Relaxed structures: Pm-3m KZnF3(100) on Pm-3m KMgH3(100)

2 cells of KZnF3(100) on 2 of KMgH3(100), with [01-1] along [011]; the film is strained by −1.5% and −1.5% in the plane and +1.4% along its normal. The learned potential PET-MAD placed the film on the substrate, for up to three pairs of terminations. DFT then relaxed up to 6 Å on each side of the interface, with the rest of the substrate held and the rest of the film rigid, and the same atoms of each slab alone.

The interface (30 F, 30 H, 20 K, 10 Mg and 10 Zn atoms), relaxed in r2SCAN+rVV10:
100
Lattice="3.9735 3.9735 0 -3.9735 3.9735 0 0 0 53.76" pbc="T T F"
H 1.977 1.982 6.836
K -0.002 7.941 6.897
Mg -1.986 5.955 8.711
H -0.066 1.938 8.863
H -2.037 3.908 8.867
H 2.034 4.033 8.864
H 0.061 6.008 8.864
Mg 1.986 5.956 9.076
H 1.984 1.985 10.817
K -0.003 3.971 10.813
H 1.984 5.961 10.934
K 0 7.946 10.851
Mg -1.987 1.987 12.845
H 0 1.987 12.845
Mg 1.987 1.987 12.845
H -1.987 3.974 12.845
H 1.987 3.973 12.845
H 0 5.96 12.845
K 0 0 14.832
H -1.987 1.987 14.832
H 1.987 1.987 14.832
K 0 3.974 14.832
Mg -1.987 1.987 16.819
H 0 1.987 16.819
Mg 1.987 1.987 16.819
H -1.987 3.974 16.819
H 1.987 3.973 16.819
H 0 5.96 16.819
K 0 0 18.805
H -1.987 1.987 18.805
H 1.987 1.987 18.805
K 0 3.974 18.805
Mg -1.987 1.987 20.792
H 0 1.987 20.792
Mg 1.987 1.987 20.792
H -1.987 3.974 20.792
H 1.987 3.973 20.792
H 0 5.96 20.792
H -1.983 5.961 22.716
H -1.985 1.988 22.807
K -3.971 3.974 22.824
K 0.003 3.975 22.784
Mg -1.982 5.961 24.587
Mg -1.98 1.989 24.829
H 0.048 2.029 24.773
H 1.952 3.933 24.775
H -1.941 4.017 24.776
H -0.037 5.922 24.778
H -1.972 1.988 26.75
K 0.016 3.974 26.805
Zn -1.963 1.983 28.405
F 0.075 2.024 28.603
F 1.977 3.919 28.602
F -1.928 4.022 28.613
F -0.027 5.916 28.617
Zn -1.963 5.958 28.789
F -1.957 1.981 30.542
K -3.947 3.97 30.586
K 0.027 3.971 30.665
F -1.965 5.961 30.734
Zn -1.959 1.984 32.627
F 0.02 1.977 32.676
F -1.951 3.963 32.672
F 2.008 3.979 32.675
Zn -1.959 5.958 32.726
F 0.035 5.965 32.67
F -1.959 1.984 34.713
K -3.945 3.971 34.713
K 0.028 3.971 34.713
F -1.959 5.958 34.713
Zn -1.959 1.984 36.759
F 0.028 1.984 36.759
F -1.959 3.971 36.759
F 2.015 3.971 36.759
Zn -1.959 5.958 36.759
F 0.028 5.958 36.759
F -1.959 1.984 38.804
K -3.945 3.971 38.804
K 0.028 3.971 38.804
F -1.959 5.958 38.804
Zn -1.959 1.984 40.85
F 0.028 1.984 40.85
F -1.959 3.971 40.85
F 2.015 3.971 40.85
Zn -1.959 5.958 40.85
F 0.028 5.958 40.85
F -1.96 1.983 42.889
K -3.948 3.967 42.86
K 0.026 3.967 42.86
F -1.96 5.956 42.889
Zn -1.963 1.984 44.944
F 0.024 1.982 44.9
F -1.961 3.97 44.901
F 2.012 3.97 44.901
Zn -1.963 5.957 44.944
F 0.024 5.955 44.9
K -3.949 3.969 46.812
K 0.025 3.969 46.812
F -1.964 1.983 46.959
F -1.964 5.956 46.959

The strained slab of Pm-3m KZnF3(100) alone (30 F, 10 K and 10 Zn atoms), relaxed in r2SCAN+rVV10:
50
Lattice="3.9735 3.9735 0 -3.9735 3.9735 0 0 0 32" pbc="T T F"
F 0.035 1.988 6.801
F -1.952 3.974 6.799
F 2.021 3.974 6.799
F 0.035 5.962 6.801
Zn -1.952 1.987 6.886
Zn -1.952 5.961 6.886
K -3.937 3.974 8.822
K 0.036 3.974 8.822
F -1.951 1.987 8.882
F -1.951 5.961 8.882
Zn -1.95 1.987 10.921
F 0.037 1.987 10.909
F -1.95 3.973 10.91
F 2.023 3.973 10.91
Zn -1.95 5.96 10.921
F 0.037 5.96 10.909
F -1.948 1.987 12.951
K -3.934 3.973 12.951
K 0.039 3.973 12.951
F -1.948 5.96 12.951
Zn -1.948 1.987 14.997
F 0.039 1.987 14.997
F -1.948 3.973 14.997
F 2.026 3.973 14.997
Zn -1.948 5.96 14.997
F 0.039 5.96 14.997
F -1.948 1.987 17.043
K -3.934 3.973 17.043
K 0.039 3.973 17.043
F -1.948 5.96 17.043
Zn -1.948 1.987 19.088
F 0.039 1.987 19.088
F -1.948 3.973 19.088
F 2.026 3.973 19.088
Zn -1.948 5.96 19.088
F 0.039 5.96 19.088
F -1.949 1.985 21.127
K -3.937 3.969 21.098
K 0.037 3.969 21.098
F -1.949 5.959 21.127
F 0.035 1.984 23.139
F -1.95 3.973 23.139
F 2.023 3.973 23.139
F 0.035 5.957 23.139
Zn -1.952 1.986 23.182
Zn -1.952 5.96 23.182
K -3.938 3.971 25.05
K 0.036 3.971 25.05
F -1.953 1.985 25.198
F -1.953 5.958 25.198

The interface (30 F, 30 H, 20 K, 10 Mg and 10 Zn atoms), relaxed in r2SCAN+rVV10:
100
Lattice="3.9735 3.9735 0 -3.9735 3.9735 0 0 0 56" pbc="T T F"
H 1.977 1.982 7.558
K -0.002 7.941 7.619
Mg -1.986 5.955 9.434
H -0.066 1.938 9.585
H -2.037 3.908 9.589
H 2.034 4.033 9.587
H 0.061 6.008 9.586
Mg 1.986 5.956 9.798
H 1.984 1.985 11.539
K -0.003 3.971 11.535
K 0 7.946 11.573
H 1.984 5.961 11.656
Mg -1.987 1.987 13.567
H 0 1.987 13.567
Mg 1.987 1.987 13.567
H -1.987 3.974 13.567
H 1.987 3.973 13.567
H 0 5.96 13.567
K 0 0 15.554
H -1.987 1.987 15.554
H 1.987 1.987 15.554
K 0 3.974 15.554
Mg -1.987 1.987 17.541
H 0 1.987 17.541
Mg 1.987 1.987 17.541
H -1.987 3.974 17.541
H 1.987 3.973 17.541
H 0 5.96 17.541
K 0 0 19.528
H -1.987 1.987 19.528
H 1.987 1.987 19.528
K 0 3.974 19.528
Mg -1.987 1.987 21.514
H 0 1.987 21.514
Mg 1.987 1.987 21.514
H -1.987 3.974 21.514
H 1.987 3.973 21.514
H 0 5.96 21.514
H -1.976 5.96 23.431
K 0.009 3.975 23.508
H -1.981 1.988 23.558
K -3.966 3.975 23.553
Mg -1.972 5.959 25.284
H 0.076 2.036 25.514
H 1.957 3.915 25.521
H -1.924 4.034 25.522
H -0.044 5.917 25.532
Mg -1.966 1.993 25.643
H -1.947 1.987 27.529
K 0.044 3.977 27.464
F 0.264 4.007 30.044
F -3.667 4.058 30.115
K -1.718 2.024 30.171
K -1.694 6.034 30.272
Zn -3.679 4.036 32.091
Zn 0.288 4.03 32.096
F 2.27 4.029 32.131
F 0.286 6.011 32.127
F 0.299 2.054 32.155
F -1.687 4.037 32.151
F -3.683 4.027 34.142
K -1.692 2.046 34.159
F 0.299 4.039 34.151
K -1.691 6.02 34.172
F 0.296 2.046 36.181
Zn -3.678 4.033 36.181
F -1.691 4.033 36.181
Zn 0.296 4.033 36.181
F 2.282 4.033 36.181
F 0.296 6.02 36.181
K -1.691 2.047 38.227
F -3.678 4.033 38.227
F 0.296 4.033 38.227
K -1.691 6.02 38.227
F 0.296 2.046 40.273
Zn -3.678 4.033 40.273
F -1.691 4.033 40.273
Zn 0.296 4.033 40.273
F 2.282 4.033 40.273
F 0.296 6.02 40.273
K -1.691 2.047 42.318
F -3.678 4.033 42.318
F 0.296 4.033 42.318
K -1.691 6.02 42.318
F 0.292 2.048 44.356
Zn -3.68 4.035 44.35
F -1.694 4.033 44.357
Zn 0.293 4.035 44.35
F 2.28 4.033 44.357
F 0.292 6.021 44.356
K -1.695 2.046 46.448
F -3.681 4.033 46.387
F 0.292 4.033 46.387
K -1.695 6.019 46.448
Zn -3.684 4.035 48.39
Zn 0.289 4.035 48.39
F 0.289 2.049 48.468
F -1.697 4.033 48.464
F 2.276 4.033 48.464
F 0.289 6.022 48.468

The strained slab of Pm-3m KZnF3(100) alone (30 F, 10 K and 10 Zn atoms), relaxed in r2SCAN+rVV10:
50
Lattice="3.9735 3.9735 0 -3.9735 3.9735 0 0 0 32" pbc="T T F"
F -3.654 4.035 6.802
F 0.32 4.035 6.802
K -1.666 2.048 6.95
K -1.666 6.021 6.95
Zn -3.653 4.036 8.819
Zn 0.321 4.036 8.819
F 0.321 2.049 8.859
F -1.665 4.033 8.859
F 2.308 4.033 8.859
F 0.321 6.023 8.859
K -1.663 2.048 10.9
F -3.65 4.035 10.872
F 0.323 4.035 10.872
K -1.663 6.022 10.9
F 0.324 2.05 12.911
Zn -3.649 4.037 12.911
F -1.663 4.037 12.911
Zn 0.324 4.037 12.911
F 2.311 4.037 12.911
F 0.324 6.024 12.911
K -1.663 2.05 14.956
F -3.649 4.037 14.956
F 0.324 4.037 14.956
K -1.663 6.024 14.956
F 0.324 2.05 17.002
Zn -3.649 4.037 17.002
F -1.663 4.037 17.002
Zn 0.324 4.037 17.002
F 2.311 4.037 17.002
F 0.324 6.024 17.002
K -1.663 2.05 19.048
F -3.649 4.037 19.048
F 0.324 4.037 19.048
K -1.663 6.024 19.048
F 0.321 2.051 21.085
Zn -3.652 4.039 21.08
F -1.665 4.036 21.087
Zn 0.322 4.038 21.08
F 2.309 4.036 21.087
F 0.321 6.025 21.085
F -3.652 4.036 23.117
F 0.321 4.036 23.117
K -1.667 2.049 23.178
K -1.667 6.023 23.178
Zn -3.656 4.039 25.119
Zn 0.318 4.039 25.119
F 0.317 2.052 25.198
F -1.669 4.037 25.193
F 2.305 4.037 25.193
F 0.317 6.026 25.198
